Relaxed structures: P63mc CdS(11-20) on Immm RbO(001)

3 cells of CdS(11-20) on 6 of RbO(001), with [1-100] along [110]; the film is strained by +1.5% and −0.1% in the plane and −0.6% along its normal. The learned potential PET-MAD placed the film on the substrate, for up to three pairs of terminations. DFT then relaxed up to 6 Å on each side of the interface, with the rest of the substrate held and the rest of the film rigid, and the same atoms of each slab alone.

The interface (54 Cd, 72 O, 72 Rb and 54 S atoms), relaxed in r2SCAN+rVV10:
252
Lattice="4.14 5.951 0 -16.5601 11.9021 0 0 0 53.76" pbc="T T F"
Rb -4.15 5.941 6.86
Rb -0.01 5.941 6.86
Rb 4.13 5.941 6.86
Rb -12.43 11.892 6.86
Rb -8.29 11.892 6.86
Rb -4.15 11.892 6.86
O -6.22 5.193 8.441
O -2.079 5.193 8.441
O 2.061 5.193 8.441
O -6.218 6.704 8.437
O -2.078 6.704 8.437
O 2.062 6.704 8.437
O -14.5 11.144 8.441
O -10.36 11.144 8.441
O -6.22 11.144 8.441
O -14.498 12.655 8.437
O -10.358 12.655 8.437
O -6.218 12.655 8.437
Rb -2.071 2.973 10.06
Rb 2.069 2.973 10.06
Rb -10.351 8.924 10.06
Rb -6.211 8.924 10.06
Rb -2.071 8.924 10.06
Rb -10.351 14.875 10.06
Rb -4.145 5.951 10.169
Rb -0.005 5.951 10.169
Rb 4.135 5.951 10.169
Rb -12.425 11.902 10.169
Rb -8.285 11.902 10.169
Rb -4.145 11.902 10.169
O -0.004 2.219 11.864
O -4.141 3.725 11.862
O -0.001 3.724 11.862
O -8.284 8.17 11.864
O -4.144 8.17 11.864
O -0.004 8.17 11.864
O -12.421 9.676 11.862
O -8.281 9.675 11.862
O -4.141 9.675 11.862
O -12.424 14.121 11.864
O -8.284 14.121 11.864
O -12.421 15.627 11.862
Rb 0 0 13.637
Rb -2.07 2.975 13.573
Rb 2.07 2.975 13.573
Rb -8.28 5.951 13.637
Rb -4.14 5.951 13.637
Rb 0 5.951 13.637
Rb -10.35 8.927 13.573
Rb -6.21 8.927 13.573
Rb -2.07 8.926 13.573
Rb -12.42 11.902 13.637
Rb -8.28 11.902 13.637
Rb -10.35 14.878 13.573
O -6.21 5.193 15.361
O -2.07 5.193 15.361
O 2.07 5.193 15.361
O -6.21 6.709 15.361
O -2.07 6.709 15.361
O 2.07 6.709 15.361
O -14.49 11.145 15.361
O -10.35 11.145 15.361
O -6.21 11.145 15.361
O -14.49 12.66 15.361
O -10.35 12.66 15.361
O -6.21 12.66 15.361
Rb 0 0 17.085
Rb -2.07 2.975 17.149
Rb 2.07 2.975 17.149
Rb -8.28 5.951 17.085
Rb -4.14 5.951 17.085
Rb 0 5.951 17.085
Rb -10.35 8.927 17.149
Rb -6.21 8.927 17.149
Rb -2.07 8.926 17.149
Rb -12.42 11.902 17.085
Rb -8.28 11.902 17.085
Rb -10.35 14.878 17.149
O 0 2.218 18.873
O -4.14 3.733 18.873
O 0 3.733 18.873
O -8.28 8.169 18.873
O -4.14 8.169 18.873
O 0 8.169 18.873
O -12.42 9.684 18.873
O -8.28 9.684 18.873
O -4.14 9.684 18.873
O -12.42 14.12 18.873
O -8.28 14.12 18.873
O -12.42 15.635 18.873
Rb -2.07 2.975 20.597
Rb 2.07 2.975 20.597
Rb -10.35 8.927 20.597
Rb -6.21 8.927 20.597
Rb -2.07 8.926 20.597
Rb -10.35 14.878 20.597
Rb 0 0 20.661
Rb -8.28 5.951 20.661
Rb -4.14 5.951 20.661
Rb 0 5.951 20.661
Rb -12.42 11.902 20.661
Rb -8.28 11.902 20.661
O -6.205 5.202 22.371
O -2.068 5.215 22.372
O 2.081 5.223 22.368
O -6.207 6.691 22.374
O -2.071 6.704 22.364
O 2.081 6.711 22.359
O -10.354 11.145 22.356
O -6.201 11.143 22.359
O -14.488 11.162 22.364
O -10.351 12.634 22.365
O -6.203 12.631 22.37
O -14.483 12.65 22.362
Rb -2.038 2.988 24.041
Rb -10.316 8.911 24.029
Rb -14.44 14.891 24.021
Rb -10.326 14.873 24.015
Rb -6.165 8.913 24.064
Rb -2.052 8.926 24.071
Rb -4.134 5.957 24.224
Rb 0.015 5.983 24.201
Rb -16.537 11.927 24.225
Rb -12.419 11.889 24.222
Rb -8.275 11.87 24.193
Rb -4.129 11.883 24.22
O 0.064 2.29 25.748
O 0.055 3.763 25.702
O -8.238 8.166 25.745
O -12.399 9.62 25.734
O -12.398 14.148 25.728
O -8.26 14.096 25.696
O -12.353 15.624 25.732
O -4.125 3.728 25.751
O -4.111 8.181 25.805
O 0.038 8.208 25.776
O -8.252 9.64 25.752
O -4.11 9.655 25.792
Rb -2.002 3.086 27.367
Rb 2.138 3.113 27.374
Rb -10.345 8.835 27.366
Rb -6.205 8.942 27.443
Rb -10.311 14.758 27.375
Rb -2.035 8.924 27.455
S -2.776 5.144 30.176
S 2.602 7.016 30.202
S -12.52 9.052 30.246
S -8.311 9.163 30.224
S -2.933 10.976 30.171
S -13.798 13.167 30.217
Cd -4.947 6.105 30.836
Cd 0.563 2.138 30.929
Cd -8.642 6.796 30.864
Cd -14.112 10.822 30.91
Cd -3.11 2.815 30.968
Cd -10.435 10.179 30.969
Cd -1.538 5.68 32.341
Cd -2.961 9.634 32.345
S 0.521 4.153 32.406
Cd 2.571 5.654 32.359
S -4.992 8.092 32.366
S -0.878 8.139 32.424
Cd -7.02 9.649 32.375
S -6.356 12.108 32.405
Cd -8.425 13.61 32.381
Cd -12.561 13.679 32.382
S -11.866 16.123 32.4
S -10.503 12.151 32.459
S -1.579 1.215 34.424
S -7.087 5.177 34.42
S -2.945 5.185 34.421
S -8.461 9.148 34.422
S -12.603 9.167 34.44
S -13.989 13.137 34.427
Cd -3.633 2.733 34.53
Cd 0.485 2.707 34.534
Cd -9.14 6.69 34.529
Cd -5.021 6.675 34.521
Cd -10.53 10.637 34.544
Cd -14.662 10.679 34.535
S 0.469 4.224 36.532
Cd -1.604 5.735 36.53
Cd 2.521 5.714 36.532
S -5.051 8.192 36.532
S -0.915 8.185 36.531
Cd -7.125 9.702 36.53
Cd -2.999 9.682 36.532
S -10.571 12.159 36.532
S -6.436 12.152 36.531
Cd -8.519 13.649 36.532
Cd -12.645 13.67 36.53
S -11.956 16.119 36.531
S -1.601 1.249 38.595
Cd 0.451 2.739 38.595
Cd -3.675 2.76 38.593
S -7.121 5.216 38.595
S -2.986 5.209 38.594
Cd -9.194 6.727 38.593
Cd -5.069 6.706 38.595
S -12.641 9.184 38.595
S -8.506 9.177 38.594
Cd -14.715 10.694 38.593
Cd -10.589 10.674 38.595
S -14.026 13.144 38.594
S 0.469 4.224 40.658
Cd -1.604 5.735 40.656
Cd 2.521 5.714 40.658
S -5.051 8.192 40.658
S -0.915 8.185 40.657
Cd -7.125 9.702 40.656
Cd -2.999 9.682 40.658
S -10.571 12.159 40.658
S -6.436 12.152 40.657
Cd -8.519 13.649 40.658
Cd -12.645 13.67 40.656
S -11.956 16.119 40.657
S -1.583 1.222 42.737
Cd 0.481 2.704 42.668
Cd -3.628 2.751 42.668
S -7.103 5.189 42.737
S -2.951 5.203 42.74
Cd -9.148 6.718 42.668
Cd -5.039 6.671 42.668
S -12.623 9.156 42.737
S -8.471 9.17 42.74
Cd -10.559 10.639 42.668
Cd -14.668 10.686 42.668
S -13.991 13.137 42.74
S 0.484 4.181 44.746
S -5.036 8.148 44.746
S -0.873 8.194 44.746
S -10.556 12.115 44.746
S -6.393 12.161 44.746
S -11.913 16.128 44.746
Cd -1.558 5.742 44.843
Cd 2.534 5.687 44.846
Cd -7.078 9.71 44.843
Cd -2.987 9.654 44.846
Cd -8.507 13.621 44.846
Cd -12.599 13.677 44.843
Cd 0.506 2.221 46.324
Cd -3.169 2.897 46.326
Cd -5.014 6.188 46.324
Cd -8.689 6.864 46.326
Cd -10.534 10.155 46.324
Cd -14.209 10.832 46.326
S -2.839 5.248 46.941
S 2.543 7.071 46.938
S -8.359 9.215 46.941
S -2.977 11.038 46.938
S -13.879 13.182 46.941
S -8.498 15.006 46.938

The strained slab of P63mc CdS(11-20) alone (54 Cd and 54 S atoms), relaxed in r2SCAN+rVV10:
108
Lattice="4.14 5.951 0 -16.5601 11.9021 0 0 0 30.24" pbc="T T F"
S -2.859 5.262 6.773
S 2.522 7.085 6.778
S -8.379 9.229 6.773
S -2.998 11.052 6.778
S -13.899 13.197 6.773
S -8.518 15.02 6.778
Cd 0.486 2.234 7.391
Cd -3.189 2.912 7.388
Cd -5.034 6.201 7.391
Cd -8.709 6.879 7.388
Cd -10.554 10.169 7.391
Cd -14.229 10.847 7.389
Cd 2.513 5.7 8.868
Cd -1.578 5.755 8.87
Cd -7.098 9.723 8.87
Cd -3.007 9.667 8.868
Cd -8.527 13.635 8.868
Cd -12.618 13.69 8.87
S 0.465 4.193 8.97
S -5.056 8.161 8.97
S -0.893 8.207 8.969
S -10.576 12.128 8.97
S -6.413 12.174 8.969
S -11.933 16.142 8.969
S -1.602 1.235 10.979
Cd 0.462 2.717 11.046
Cd -3.647 2.763 11.045
S -7.122 5.202 10.979
S -2.971 5.215 10.975
Cd -9.167 6.731 11.045
Cd -5.058 6.684 11.046
S -12.642 9.169 10.979
S -8.491 9.182 10.975
Cd -14.687 10.698 11.045
Cd -10.578 10.652 11.046
S -14.011 13.15 10.975
S 0.451 4.237 13.057
Cd -1.623 5.747 13.056
Cd 2.503 5.727 13.057
S -5.069 8.204 13.057
S -0.934 8.197 13.057
Cd -7.143 9.715 13.056
Cd -3.017 9.694 13.057
S -10.59 12.171 13.057
S -6.454 12.164 13.057
Cd -12.663 13.682 13.056
Cd -8.537 13.661 13.057
S -11.974 16.132 13.057
S -1.62 1.261 15.12
Cd -3.693 2.772 15.119
Cd 0.433 2.751 15.12
S -7.139 5.228 15.12
S -3.004 5.221 15.12
Cd -9.213 6.739 15.119
Cd -5.087 6.718 15.12
S -12.66 9.196 15.12
S -8.524 9.189 15.12
Cd -14.733 10.707 15.119
Cd -10.607 10.686 15.12
S -14.044 13.156 15.12
S 0.451 4.237 17.183
Cd -1.623 5.747 17.182
Cd 2.503 5.727 17.183
S -5.069 8.204 17.183
S -0.934 8.197 17.183
Cd -7.143 9.715 17.182
Cd -3.017 9.694 17.183
S -10.59 12.171 17.183
S -6.454 12.164 17.183
Cd -12.663 13.682 17.182
Cd -8.537 13.661 17.183
S -11.974 16.132 17.183
Cd 0.463 2.716 19.194
Cd -3.646 2.763 19.194
Cd -9.166 6.731 19.194
Cd -5.057 6.683 19.194
Cd -14.686 10.698 19.194
Cd -10.577 10.651 19.194
S -1.601 1.234 19.262
S -7.121 5.201 19.262
S -2.969 5.215 19.266
S -12.641 9.168 19.262
S -8.489 9.182 19.266
S -14.009 13.15 19.266
S 0.466 4.193 21.271
S -5.054 8.16 21.271
S -0.891 8.206 21.271
S -10.574 12.127 21.271
S -6.411 12.173 21.271
S -11.931 16.141 21.271
Cd 2.515 5.699 21.372
Cd -1.577 5.754 21.369
Cd -7.097 9.722 21.369
Cd -3.005 9.666 21.372
Cd -8.525 13.634 21.372
Cd -12.617 13.689 21.369
Cd 0.488 2.233 22.849
Cd -5.032 6.2 22.849
Cd -10.552 10.168 22.849
Cd -3.187 2.909 22.852
Cd -8.707 6.877 22.852
Cd -14.227 10.844 22.852
S -2.857 5.26 23.467
S 2.524 7.083 23.463
S -8.377 9.227 23.467
S -2.996 11.051 23.463
S -13.897 13.194 23.467
S -8.516 15.018 23.463
